Relaxed structures: P42/mmc PtS(101) on C2/c Rb2PaF7(20-1)

2 cells of PtS(101) on 1 of Rb2PaF7(20-1), with [010] along [010]; the film is strained by +0.6% and −0.7% in the plane and −0.1% along its normal. The learned potential PET-MAD placed the film on the substrate, for up to three pairs of terminations. DFT then relaxed up to 6 Å on each side of the interface, with the rest of the substrate held and the rest of the film rigid, and the same atoms of each slab alone.

The interface (42 F, 6 Pa, 32 Pt, 12 Rb and 32 S atoms), relaxed in r2SCAN+rVV10:
124
Lattice="6.9022 0 0 -3.4511 7.0804 0 0 0 57.6" pbc="T T F"
F 0.67 7.001 6.865
F -1.527 5.585 7.63
F 1.03 4.199 7.874
Rb 0.242 1.525 8.573
Pa 0.269 6.068 8.699
Rb 3.62 3.791 8.943
F 2.448 6.252 8.915
F 3.985 1.106 9.243
F -0.733 4.002 9.826
F -1.459 6.723 9.972
F 1.572 2.948 10.852
F 0.91 5.621 10.875
F -0.779 1.673 11.244
F 4.534 3.629 11.938
Rb 3.398 6.179 11.928
Pa -0.163 3.617 12.021
Rb 3.376 1.083 12.143
F -0.815 5.535 12.765
F 0.892 1.699 13.242
F 1.504 4.311 13.252
F 5.398 0.516 14.147
F -0.892 3.128 14.158
F -2.636 6.372 14.635
Rb 3.516 3.751 15.224
Pa 0.17 1.227 15.35
F 2.38 1.227 15.35
Rb 0.065 5.783 15.475
F 0.815 3.162 16.064
F 2.559 6.406 16.541
F 5.398 1.938 16.552
F -1.947 5.222 17.447
F 0.892 0.754 17.457
F 2.636 3.999 17.934
Rb 3.386 1.377 18.524
F 1.071 5.934 18.649
Pa 3.282 5.934 18.649
Rb -0.065 3.41 18.774
F 6.087 0.788 19.363
F 4.343 4.032 19.841
F -1.947 6.645 19.851
F 1.947 2.849 20.746
F 2.559 5.461 20.757
F 4.282 1.642 21.19
Rb 0.047 6.041 21.868
Rb -0.013 1.019 22.039
Pa 3.599 3.543 21.958
F -1.119 3.557 22.028
F 4.208 5.463 22.753
F 2.552 1.507 22.982
F 1.91 4.163 23.155
F 4.219 2.973 24.127
F 4.673 0.372 24.158
F 0.775 1.211 24.687
F -0.91 6.178 24.927
Pa 2.909 1.188 25.175
Rb 3.083 5.82 25.441
Rb -0.389 3.511 25.629
F 2.385 3.106 25.887
F 4.42 0.993 26.778
F 1.709 0.733 26.974
S 1.231 5.162 28.234
S -2.181 5.135 28.255
Pt 1.37 0.213 29.01
Pt 4.597 0.251 28.964
Pt -0.472 3.813 29.073
Pt 2.976 3.877 29.114
S 1.275 2.447 29.712
S 4.679 2.456 29.707
S 1.22 6.83 31.143
S -2.239 6.829 31.173
Pt 4.679 1.929 31.945
Pt -0.51 5.467 31.886
Pt 2.941 5.454 31.861
Pt 1.218 1.929 31.955
S 1.217 4.128 32.687
S 4.668 4.13 32.691
S 1.208 1.47 34.218
S 4.659 1.47 34.218
Pt 2.934 0.122 34.966
Pt 6.385 0.122 34.966
Pt 1.208 3.665 34.968
Pt 4.659 3.665 34.968
S -2.242 5.857 35.718
S 1.209 5.857 35.718
S 1.208 3.197 37.237
S 4.659 3.197 37.237
Pt -0.517 1.849 37.985
Pt 2.934 1.849 37.985
Pt -2.243 5.391 37.987
Pt 1.208 5.391 37.987
S 1.209 0.503 38.737
S 4.66 0.503 38.737
S -2.243 4.924 40.255
S 1.208 4.924 40.255
Pt 1.208 0.038 41.005
Pt 4.659 0.038 41.005
Pt -0.517 3.575 41.003
Pt 2.934 3.575 41.003
S 1.209 2.23 41.755
S 4.66 2.23 41.755
S -2.243 6.65 43.274
S 1.208 6.65 43.274
Pt 1.208 1.765 44.024
Pt 4.659 1.765 44.024
Pt -0.517 5.302 44.022
Pt 2.934 5.302 44.022
S 1.209 3.957 44.774
S 4.66 3.957 44.774
S 1.211 1.295 46.287
S 4.662 1.295 46.287
Pt 1.211 3.48 47.038
Pt 4.662 3.48 47.038
Pt -0.514 7.029 47.042
Pt 2.937 7.029 47.042
S -2.239 5.672 47.748
S 1.212 5.672 47.748
S 1.214 2.986 49.31
S 4.665 2.986 49.31
Pt -0.513 1.589 49.967
Pt 2.939 1.589 49.967
Pt -2.239 5.24 49.952
Pt 1.212 5.24 49.952
S 1.212 0.269 50.753
S 4.664 0.269 50.753

The strained slab of P42/mmc PtS(101) alone (32 Pt and 32 S atoms), relaxed in r2SCAN+rVV10:
64
Lattice="6.9022 0 0 -3.4511 7.0804 0 0 0 35.84" pbc="T T F"
S -2.231 5.172 6.687
S 1.23 5.172 6.687
Pt 1.201 0.19 7.46
Pt 4.692 0.191 7.46
Pt -0.499 3.871 7.498
Pt 2.952 3.857 7.493
S 1.221 2.448 8.11
S 4.684 2.449 8.11
S -2.233 6.829 9.638
S 1.218 6.829 9.638
Pt -0.507 5.45 10.294
Pt 2.944 5.448 10.296
Pt 1.224 1.931 10.369
Pt 4.669 1.931 10.369
S 1.217 4.12 11.114
S 4.672 4.12 11.114
S 1.216 1.473 12.644
S 4.667 1.473 12.644
Pt 2.942 0.125 13.392
Pt 6.394 0.125 13.392
Pt 1.216 3.668 13.394
Pt 4.668 3.668 13.394
S -2.234 5.86 14.144
S 1.217 5.86 14.144
S 1.216 3.2 15.662
S 4.667 3.2 15.662
Pt -0.509 1.852 16.41
Pt 2.942 1.852 16.41
Pt -2.235 5.395 16.412
Pt 1.217 5.395 16.412
S 1.217 0.507 17.162
S 4.668 0.507 17.162
S -2.235 4.927 18.681
S 1.216 4.927 18.681
Pt 1.216 0.041 19.431
Pt 4.668 0.041 19.431
Pt -0.509 3.579 19.429
Pt 2.942 3.579 19.429
S 1.217 2.234 20.181
S 4.668 2.234 20.181
S -2.235 6.654 21.699
S 1.216 6.654 21.699
Pt 1.216 1.768 22.45
Pt 4.668 1.768 22.45
Pt -0.509 5.306 22.448
Pt 2.942 5.306 22.448
S 1.217 3.96 23.2
S 4.668 3.96 23.2
S 1.219 1.298 24.712
S 4.671 1.298 24.712
Pt 1.219 3.483 25.463
Pt 4.67 3.483 25.463
Pt -0.506 7.032 25.468
Pt 2.945 7.032 25.468
S -2.231 5.675 26.174
S 1.22 5.675 26.174
S 1.223 2.989 27.736
S 4.674 2.989 27.736
Pt -0.504 1.593 28.393
Pt 2.947 1.593 28.393
Pt -2.231 5.243 28.378
Pt 1.22 5.243 28.378
S 1.221 0.272 29.179
S 4.672 0.272 29.179
